Relaxed structures from a DFT study of W on Se's site in free-standing monolayer WSSe (Janus 2H)

They can include metastable forms and reference structures, such as a clean host or a free molecule. Learned potentials proposed many of the starting structures, and made any amorphous part.

A slab (S36Se35W37, charge +1, net moment 1 μB), relaxed in rev-vdW-DF2:
108
Lattice="19.4273 0 0 -9.7137 16.8245 0 0 0 19" pbc="T T F"
Se 9.714 1.871 7.746
Se 8.085 4.67 7.746
Se 11.342 4.67 7.745
Se 6.469 7.469 7.743
Se 9.714 7.476 7.734
Se 12.958 7.469 7.743
Se -4.859 10.281 7.741
Se 4.859 10.281 7.741
Se 8.096 10.288 7.735
Se 11.331 10.288 7.735
Se -3.246 13.09 7.745
Se 0 13.085 7.744
Se 3.246 13.09 7.744
Se -1.628 15.896 7.749
Se 1.628 15.896 7.749
Se 6.435 1.873 7.771
Se 12.992 1.873 7.77
W 0.002 2.318 7.803
Se -1.54 4.61 7.81
Se 1.541 4.611 7.812
Se 4.828 4.653 7.782
Se 14.599 4.653 7.782
Se -3.225 7.443 7.772
Se 3.225 7.443 7.772
Se 0 7.468 7.789
Se -1.621 10.272 7.751
Se 1.621 10.272 7.751
Se -6.493 13.112 7.752
Se 6.494 13.112 7.751
Se 9.714 13.113 7.753
Se -4.881 15.902 7.776
Se 4.881 15.903 7.776
Se -8.14 15.97 7.799
Se 8.141 15.972 7.798
Se 3.124 1.855 7.853
Se 16.303 1.856 7.853
W 8.095 8.413 9.45
W 11.332 8.413 9.45
W 6.471 -0.001 9.478
W 9.714 0.001 9.46
W 12.957 -0.001 9.477
W 0.001 0.132 9.538
W 4.828 2.8 9.515
W 8.089 2.804 9.462
W 11.338 2.804 9.462
W 14.598 2.8 9.515
W -3.22 5.586 9.515
W 3.22 5.586 9.516
W 6.469 5.605 9.469
W 9.713 5.609 9.454
W 12.958 5.605 9.468
W -1.622 8.413 9.483
W 1.622 8.413 9.484
W 4.859 8.41 9.461
W 14.569 8.41 9.46
W -3.243 11.216 9.458
W 0 11.216 9.462
W 3.243 11.217 9.458
W 6.482 11.223 9.453
W 9.714 11.223 9.454
W 12.946 11.223 9.453
W -4.861 14.019 9.469
W -1.621 14.02 9.459
W 1.621 14.02 9.459
W 4.862 14.019 9.469
W 8.11 14.042 9.48
W 11.318 14.041 9.481
W -6.488 16.806 9.534
W 6.488 16.807 9.533
W 0 5.636 9.564
W -1.588 2.812 9.704
W 1.589 2.813 9.705
S 6.485 1.87 11.019
S 9.714 1.872 11
S 12.942 1.87 11.019
S 4.865 4.679 11.038
S 8.098 4.676 11.001
S 11.329 4.676 11.001
S 14.563 4.679 11.038
S -3.256 7.484 11.021
S 3.256 7.485 11.021
S 6.482 7.482 11
S 9.714 7.48 10.992
S 12.945 7.482 11
S -4.866 10.285 10.996
S -1.626 10.295 11.007
S 1.626 10.295 11.007
S 4.866 10.285 10.996
S 8.097 10.282 10.992
S 11.33 10.282 10.992
S -6.484 13.084 11.006
S -3.237 13.08 11.002
S 0 13.087 11
S 3.238 13.081 11.002
S 6.485 13.085 11.006
S 9.713 13.081 11.012
S -4.837 15.866 11.031
S -1.613 15.887 11.005
S 1.613 15.887 11.005
S 4.838 15.866 11.03
S 3.291 1.817 11.124
S 16.136 1.817 11.123
S -1.621 4.755 11.137
S 1.62 4.756 11.138
S 0 7.536 11.053
S -8.113 15.893 11.053
S 8.113 15.894 11.052
S 0 1.874 11.266

A slab (S36Se35W37, net moment 2 μB), relaxed in rev-vdW-DF2:
108
Lattice="19.4273 0 0 -9.7137 16.8245 0 0 0 19" pbc="T T F"
W 0.162 1.783 7.753
Se 6.449 1.866 7.787
Se 9.715 1.869 7.764
Se 12.981 1.873 7.779
Se 16.278 1.871 7.832
Se -1.576 4.598 7.833
Se 1.533 4.582 7.838
Se 4.825 4.651 7.789
Se 8.084 4.669 7.76
Se 11.339 4.672 7.76
Se 14.592 4.662 7.785
Se 3.216 7.442 7.774
Se -3.226 7.451 7.78
Se -0.006 7.458 7.788
Se 6.467 7.469 7.754
Se 9.713 7.478 7.751
Se 12.957 7.474 7.761
Se -4.856 10.281 7.765
Se -1.62 10.274 7.769
Se 1.618 10.272 7.764
Se 4.856 10.282 7.754
Se 8.098 10.294 7.754
Se 11.332 10.293 7.761
Se -6.486 13.111 7.788
Se -3.241 13.088 7.775
Se 0.001 13.086 7.766
Se 3.246 13.092 7.764
Se 6.497 13.123 7.774
Se 9.718 13.125 7.789
Se -4.862 15.893 7.809
Se -1.622 15.892 7.775
Se 1.626 15.895 7.768
Se 4.871 15.906 7.787
Se 8.133 16.009 7.836
Se 3.151 1.84 7.852
Se -8.113 15.978 7.852
W 9.717 0.001 9.482
W 12.953 0.002 9.492
W 16.17 0.007 9.544
W 4.846 2.796 9.525
W 8.094 2.804 9.48
W 11.337 2.805 9.478
W 14.584 2.806 9.514
W -0.015 5.624 9.545
W 3.212 5.584 9.511
W 6.466 5.604 9.478
W 9.711 5.609 9.468
W 12.953 5.608 9.481
W 16.194 5.596 9.514
W -4.855 8.409 9.479
W -1.619 8.411 9.493
W 1.615 8.408 9.488
W 4.852 8.407 9.467
W 8.092 8.414 9.464
W 11.33 8.415 9.468
W -6.476 11.218 9.481
W -3.237 11.213 9.482
W 0.002 11.215 9.479
W 3.24 11.216 9.472
W 6.478 11.224 9.467
W 9.712 11.227 9.478
W -8.093 14.033 9.525
W -4.85 14.015 9.505
W -1.615 14.018 9.485
W 1.622 14.021 9.479
W 4.859 14.027 9.488
W 8.104 14.055 9.51
W -3.23 16.822 9.505
W -1.548 2.764 9.59
W -6.45 16.809 9.57
W 0.014 0.053 9.651
W 1.581 2.767 9.654
S 6.493 1.876 11.04
S 9.717 1.874 11.02
S 12.945 1.874 11.033
S 4.856 4.679 11.041
S 8.094 4.679 11.014
S 11.327 4.678 11.015
S 14.56 4.679 11.043
S -3.245 7.482 11.033
S 3.243 7.476 11.022
S 6.474 7.481 11.008
S 9.709 7.48 11.006
S 12.945 7.481 11.015
S -4.859 10.277 11.02
S -1.618 10.286 11.025
S 1.625 10.285 11.019
S 4.861 10.28 11.007
S 8.091 10.281 11.008
S 11.328 10.28 11.015
S -6.472 13.068 11.041
S -3.225 13.074 11.032
S 0.007 13.083 11.022
S 3.238 13.08 11.019
S 6.48 13.083 11.022
S 9.708 13.084 11.042
S -1.602 15.886 11.032
S 1.616 15.888 11.025
S 3.289 1.844 11.121
S 16.174 1.868 11.086
S -1.625 4.688 11.086
S 1.605 4.719 11.11
S -0.003 7.511 11.056
S -8.048 15.859 11.12
S -4.809 15.863 11.073
S 4.828 15.877 11.055
S 8.051 15.881 11.109
S -0.001 1.87 11.249

A slab (S36Se35W37, charge -1, net moment 3 μB), relaxed in rev-vdW-DF2:
108
Lattice="19.4273 0 0 -9.7137 16.8245 0 0 0 19" pbc="T T F"
W 0.002 1.868 7.733
Se 6.443 1.87 7.844
Se 9.714 1.869 7.827
Se 12.984 1.87 7.843
Se 8.085 4.67 7.827
Se 11.342 4.67 7.827
Se -3.222 7.449 7.844
Se 3.222 7.449 7.844
Se 6.468 7.471 7.827
Se 9.714 7.478 7.821
Se 12.96 7.471 7.827
Se -4.857 10.282 7.827
Se -1.619 10.273 7.831
Se 1.619 10.273 7.831
Se 4.857 10.282 7.827
Se 8.096 10.292 7.827
Se 11.331 10.292 7.827
Se -6.492 13.114 7.844
Se -3.245 13.09 7.831
Se 0 13.086 7.825
Se 3.245 13.09 7.831
Se 6.492 13.114 7.844
Se -1.626 15.894 7.831
Se 1.626 15.894 7.831
Se 3.134 1.859 7.895
Se 16.294 1.86 7.894
Se -1.558 4.588 7.895
Se 1.558 4.588 7.895
Se 4.829 4.657 7.852
Se 14.598 4.657 7.852
Se 0 7.456 7.853
Se 9.714 13.118 7.852
Se -4.875 15.9 7.854
Se 4.875 15.9 7.853
Se -8.138 15.985 7.895
Se 8.138 15.985 7.895
W 9.714 -0.001 9.541
W 8.091 2.801 9.542
W 11.336 2.801 9.542
W 6.47 5.605 9.547
W 9.714 5.606 9.535
W 12.957 5.605 9.547
W -4.852 8.41 9.542
W 4.852 8.41 9.542
W 8.093 8.413 9.535
W 11.334 8.413 9.535
W -6.475 11.221 9.542
W -3.237 11.217 9.541
W 0 11.218 9.541
W 3.237 11.217 9.541
W 6.475 11.221 9.542
W 9.714 11.223 9.547
W -1.618 14.02 9.541
W 1.618 14.02 9.541
W 4.843 2.799 9.58
W 14.584 2.8 9.579
W -3.227 5.598 9.579
W 0 5.621 9.606
W 3.227 5.598 9.579
W -1.616 8.412 9.557
W 1.616 8.412 9.557
W -8.098 14.035 9.58
W -4.855 14.023 9.557
W 4.855 14.023 9.557
W 8.098 14.035 9.58
W -6.465 16.818 9.607
W -3.239 16.822 9.557
W 3.239 16.822 9.556
W 6.465 16.818 9.606
W 0 0.053 9.667
W -1.572 2.777 9.666
W 1.573 2.777 9.667
S 6.484 1.869 11.096
S 9.714 1.869 11.08
S 12.944 1.869 11.096
S 4.861 4.676 11.106
S 8.097 4.673 11.079
S 11.33 4.673 11.079
S 14.566 4.676 11.106
S -3.242 7.484 11.096
S 0 7.509 11.12
S 3.242 7.484 11.096
S 6.476 7.48 11.079
S 9.714 7.478 11.073
S 12.951 7.48 11.079
S -4.857 10.282 11.081
S -1.619 10.289 11.086
S 1.619 10.289 11.086
S 4.857 10.282 11.08
S 8.093 10.28 11.079
S 11.334 10.28 11.079
S -6.472 13.079 11.096
S -3.231 13.082 11.086
S 0 13.086 11.083
S 3.231 13.082 11.086
S 6.471 13.079 11.096
S 9.714 13.081 11.106
S -4.829 15.874 11.12
S -1.612 15.886 11.086
S 1.612 15.886 11.086
S 4.829 15.874 11.12
S 3.263 1.853 11.159
S 16.165 1.853 11.159
S -1.617 4.702 11.159
S 1.617 4.703 11.159
S -8.068 15.877 11.159
S 8.068 15.877 11.159
S 0 1.869 11.267
